Relaxed crystal structures

Fe6GaAl (Cmmm), relaxed in r2SCAN:
{"group": "Cmmm", "cell": {"a": 7.287, "b": 10.298, "c": 10.297}, "sites": [["Fe", "2a", 0, 0, 0], ["Fe", "2b", 0.5, 0, 0], ["Fe", "2c", 0.5, 0, 0.5], ["Fe", "2d", 0, 0, 0.5], ["Fe", "8n", 0, 0.2503, 0.2499], ["Fe", "16r", 0.2498, 0.1252, 0.375], ["Fe", "16r", 0.2499, 0.3753, 0.125], ["Ga", "4i", 0, 0.2503, 0], ["Ga", "4k", 0, 0, 0.2502], ["Al", "4j", 0, 0.2508, 0.5], ["Al", "4l", 0, 0.5, 0.2506]]}

MnGa2 (P4/mmm), relaxed in r2SCAN:
{"group": "P4/mmm", "cell": {"a": 2.839, "c": 5.967}, "sites": [["Mn", "1a", 0, 0, 0], ["Ga", "2h", 0.5, 0.5, 0.2912]]}
